Relaxed surfaces of MgNi3B2 (P6222)

Miller indices refer to the conventional cell with roughly a = 4.8 Å, c = 8.7 Å. A slab's termination, or an adsorbate's site, needn't be the most stable one. Unless it was free, the lattice is the bulk crystal's, which may come from another functional.

A (10-10) slab (12 B, 6 Mg and 18 Ni atoms), relaxed in RPBE with the first 18 atoms held:
36
Lattice="4.9267 0 0 0 8.826 0 0 0 21.9012" pbc="T T F"
B 2.463 5.884 6.461
B 2.03 2.996 6.829
B 2.897 8.772 6.829
Ni 1.084 4.772 7.048
Ni 3.842 6.996 7.048
Ni 1.291 1.132 7.06
Ni 3.636 1.81 7.06
Ni 3.548 4.359 7.102
Ni 1.378 7.409 7.102
B 4.596 0.014 7.474
B 0.331 2.928 7.474
B 0 5.884 8.273
Mg 2.463 0 9.225
Ni 0 1.471 9.225
Mg 2.463 2.942 9.225
Ni 0 4.045 9.225
Mg 2.463 5.884 9.225
Ni 0 7.724 9.225
B 0 5.884 10.127
B 4.511 2.946 10.899
B 0.415 8.822 10.899
Ni 3.7 1.107 11.34
Ni 1.227 1.835 11.34
Ni 3.707 4.789 11.319
Ni 1.22 6.979 11.319
Ni 1.234 4.413 11.354
Ni 3.693 7.355 11.354
B 2.871 2.953 11.924
B 2.056 8.815 11.924
B 2.463 5.884 12.49
Ni 2.463 1.471 13.416
Mg 4.898 0.012 13.534
Mg 0.029 2.93 13.534
Ni 2.56 4.165 13.482
Mg 0 5.884 13.503
Ni 2.367 7.603 13.482

A (10-10) slab (12 B, 6 Mg and 18 Ni atoms), relaxed in RPBE with the first 18 atoms held:
36
Lattice="4.9267 0 0 0 8.826 0 0 0 21.9012" pbc="T T F"
Mg 4.906 0.012 5.866
Mg 0.021 2.93 5.866
Ni 2.546 4.154 5.901
Mg 0 5.884 5.877
Ni 2.381 7.614 5.901
Ni 2.463 1.471 5.969
B 2.463 5.884 6.877
B 2.872 2.95 7.468
B 2.055 8.818 7.468
Ni 3.695 1.103 8.043
Ni 1.232 1.839 8.043
Ni 1.232 4.413 8.043
Ni 3.695 4.781 8.043
Ni 1.232 6.987 8.043
Ni 3.695 7.355 8.043
B 0.407 0 8.519
B 4.52 2.942 8.519
B 0 5.884 9.225
Mg 2.453 0.013 10.072
Mg 2.474 2.929 10.072
Ni 0 1.471 10.192
Ni 4.9 4.024 10.187
Mg 2.463 5.884 10.197
Ni 0.027 7.744 10.187
B 0 5.884 11.058
B 4.601 0.014 11.922
B 0.326 2.928 11.922
Ni 1.297 1.132 12.314
Ni 3.63 1.81 12.314
Ni 3.528 4.351 12.282
Ni 1.061 4.787 12.338
Ni 3.865 6.981 12.338
Ni 1.398 7.417 12.282
B 2.025 3.003 12.523
B 2.902 8.765 12.523
B 2.463 5.884 12.914

A (10-10) slab with C added as an adsorbate (24 B, 1 C, 12 Mg and 36 Ni atoms), relaxed in RPBE with the first 36 atoms held:
73
Lattice="-9.8534 0 0 -4.9267 -8.826 0 0 0 21.9012" pbc="T T F"
Mg -9.874 -8.814 5.866
Mg -4.948 -8.814 5.866
Mg -9.832 -5.896 5.866
Mg -4.906 -5.896 5.866
Ni -12.234 -4.672 5.901
Ni -7.308 -4.672 5.901
Mg -9.853 -2.942 5.877
Mg -4.927 -2.942 5.877
Ni -7.472 -1.212 5.901
Ni -2.546 -1.212 5.901
Ni -12.317 -7.355 5.969
Ni -7.39 -7.355 5.969
B -7.39 -2.942 6.877
B -2.463 -2.942 6.877
B -11.908 -5.876 7.468
B -6.981 -5.876 7.468
B -7.799 -0.008 7.468
B -2.872 -0.008 7.468
Ni -11.085 -7.724 8.043
Ni -6.158 -7.724 8.043
Ni -13.548 -6.987 8.043
Ni -8.622 -6.987 8.043
Ni -8.622 -4.413 8.043
Ni -3.695 -4.413 8.043
Ni -11.085 -4.045 8.043
Ni -6.158 -4.045 8.043
Ni -8.622 -1.839 8.043
Ni -3.695 -1.839 8.043
Ni -6.158 -1.471 8.043
Ni -1.232 -1.471 8.043
B -10.261 -5.884 8.519
B -5.334 -5.884 8.519
B -9.446 0 8.519
B -4.52 0 8.519
B -9.853 -2.942 9.225
B -4.927 -2.942 9.225
Mg -12.331 -8.809 10.086
Mg -7.393 -8.814 10.077
Mg -7.363 -5.903 10.063
Ni -9.859 -7.353 10.198
Ni -4.906 -7.363 10.196
Mg -12.332 -5.898 10.198
Ni -9.847 -4.809 10.155
Ni -4.964 -4.804 10.173
Mg -7.395 -2.944 10.194
Mg -2.458 -2.934 10.2
Ni -9.841 -1.094 10.207
Ni -4.885 -1.066 10.2
B -4.916 -2.917 11.016
B -9.884 -2.96 11.067
B -9.499 -5.93 11.861
B -4.561 -5.907 11.918
B -5.235 -0.004 11.956
B -0.298 -0.026 11.976
Ni -11.105 -4.489 12.218
Ni -3.896 -4.032 12.231
Ni -8.528 -7.72 12.305
Ni -6.192 -7.038 12.311
Ni -6.319 -4.491 12.276
Ni -8.744 -4.061 12.308
Ni -5.985 -1.853 12.329
Ni -3.506 -1.459 12.326
Ni -8.453 -1.402 12.294
Ni -13.478 -7.676 12.367
Ni -11.115 -7.04 12.356
Ni -1.102 -1.894 12.382
B -7.805 -5.85 12.504
B -6.94 -0.066 12.545
B -2.005 -0.101 12.527
B -12.759 -5.79 12.944
B -7.381 -2.948 12.905
B -2.433 -3.083 13.263
C -2.622 -4.504 13.662

A (10-10) slab with C added as an adsorbate (24 B, 1 C, 12 Mg and 36 Ni atoms), relaxed in RPBE with the first 36 atoms held:
73
Lattice="-9.8534 0 0 -4.9267 -8.826 0 0 0 21.9012" pbc="T T F"
B -7.39 -2.942 6.461
B -2.463 -2.942 6.461
B -12.75 -5.83 6.829
B -7.824 -5.83 6.829
B -6.956 -0.054 6.829
B -2.03 -0.054 6.829
Ni -8.769 -4.054 7.048
Ni -3.842 -4.054 7.048
Ni -6.011 -1.83 7.048
Ni -1.084 -1.83 7.048
Ni -13.489 -7.694 7.06
Ni -8.563 -7.694 7.06
Ni -11.144 -7.016 7.06
Ni -6.217 -7.016 7.06
Ni -11.232 -4.467 7.102
Ni -6.305 -4.467 7.102
Ni -8.475 -1.417 7.102
Ni -3.548 -1.417 7.102
B -10.184 -8.812 7.474
B -5.258 -8.812 7.474
B -9.522 -5.898 7.474
B -4.596 -5.898 7.474
B -9.853 -2.942 8.273
B -4.927 -2.942 8.273
Ni -9.853 -7.355 9.225
Ni -4.927 -7.355 9.225
Mg -12.317 -5.884 9.225
Mg -7.39 -5.884 9.225
Ni -9.853 -4.781 9.225
Ni -4.927 -4.781 9.225
Mg -7.39 -2.942 9.225
Mg -2.463 -2.942 9.225
Ni -9.853 -1.103 9.225
Ni -4.927 -1.103 9.225
Mg -7.39 0 9.225
Mg -2.463 0 9.225
B -9.848 -2.944 10.131
B -4.931 -2.94 10.131
B -9.439 -8.821 10.881
B -10.268 -5.889 10.881
B -5.343 -5.88 10.898
B -9.437 -0.004 10.898
Ni -11.087 -7.731 11.323
Ni -6.152 -7.716 11.34
Ni -13.555 -6.994 11.34
Ni -8.62 -6.979 11.323
Ni -11.051 -4.046 11.339
Ni -6.131 -4.037 11.328
Ni -8.649 -1.847 11.328
Ni -3.729 -1.837 11.339
Ni -8.608 -4.41 11.351
Ni -3.669 -4.426 11.365
Ni -6.172 -1.474 11.351
Ni -1.258 -1.458 11.365
B -7.812 -8.812 11.884
B -11.895 -5.897 11.883
B -6.986 -5.863 11.928
B -7.794 -0.021 11.928
B -2.463 -2.942 12.426
B -7.39 -2.942 12.492
Ni -7.402 -7.376 13.407
Ni -12.305 -7.334 13.407
Mg -9.904 -8.81 13.502
Mg -4.921 -8.801 13.528
Mg -9.803 -5.9 13.502
Mg -4.932 -5.909 13.528
Ni -12.231 -4.705 13.535
Ni -7.297 -4.652 13.487
Ni -7.483 -1.231 13.487
Ni -2.549 -1.178 13.535
Mg -9.817 -2.936 13.584
Mg -4.963 -2.948 13.584
C -2.464 -2.942 14.062

A (10-10) slab (24 B, 12 Mg and 36 Ni atoms), relaxed in RPBE with the first 36 atoms held:
72
Lattice="-9.8534 0 0 -4.9267 -8.826 0 0 0 21.9012" pbc="T T F"
Mg -9.874 -8.814 5.866
Mg -4.948 -8.814 5.866
Mg -9.832 -5.896 5.866
Mg -4.906 -5.896 5.866
Ni -12.234 -4.672 5.901
Ni -7.308 -4.672 5.901
Mg -9.853 -2.942 5.877
Mg -4.927 -2.942 5.877
Ni -7.472 -1.212 5.901
Ni -2.546 -1.212 5.901
Ni -12.317 -7.355 5.969
Ni -7.39 -7.355 5.969
B -7.39 -2.942 6.877
B -2.463 -2.942 6.877
B -11.908 -5.876 7.468
B -6.981 -5.876 7.468
B -7.799 -0.008 7.468
B -2.872 -0.008 7.468
Ni -11.085 -7.724 8.043
Ni -6.158 -7.724 8.043
Ni -13.548 -6.987 8.043
Ni -8.622 -6.987 8.043
Ni -8.622 -4.413 8.043
Ni -3.695 -4.413 8.043
Ni -11.085 -4.045 8.043
Ni -6.158 -4.045 8.043
Ni -8.622 -1.839 8.043
Ni -3.695 -1.839 8.043
Ni -6.158 -1.471 8.043
Ni -1.232 -1.471 8.043
B -10.261 -5.884 8.519
B -5.334 -5.884 8.519
B -9.446 0 8.519
B -4.52 0 8.519
B -9.853 -2.942 9.225
B -4.927 -2.942 9.225
Mg -12.328 -8.813 10.072
Mg -7.401 -8.813 10.072
Mg -12.304 -5.897 10.073
Mg -7.376 -5.897 10.072
Ni -9.852 -7.356 10.192
Ni -4.925 -7.355 10.192
Ni -9.876 -4.803 10.186
Ni -4.949 -4.802 10.186
Mg -7.39 -2.942 10.198
Mg -2.462 -2.942 10.199
Ni -9.828 -1.081 10.187
Ni -4.902 -1.081 10.186
B -9.852 -2.942 11.06
B -4.925 -2.941 11.06
B -10.175 -8.814 11.923
B -5.248 -8.815 11.927
B -9.525 -5.897 11.921
B -4.599 -5.896 11.925
Ni -13.48 -7.693 12.314
Ni -8.554 -7.694 12.316
Ni -11.147 -7.017 12.316
Ni -6.22 -7.018 12.316
Ni -11.245 -4.474 12.284
Ni -6.319 -4.476 12.282
Ni -8.786 -4.04 12.335
Ni -3.859 -4.038 12.334
Ni -5.988 -1.844 12.336
Ni -1.06 -1.846 12.338
Ni -8.453 -1.41 12.281
Ni -3.527 -1.41 12.281
B -12.751 -5.823 12.523
B -7.825 -5.824 12.522
B -6.949 -0.061 12.521
B -2.022 -0.063 12.524
B -7.387 -2.943 12.916
B -2.461 -2.942 12.919
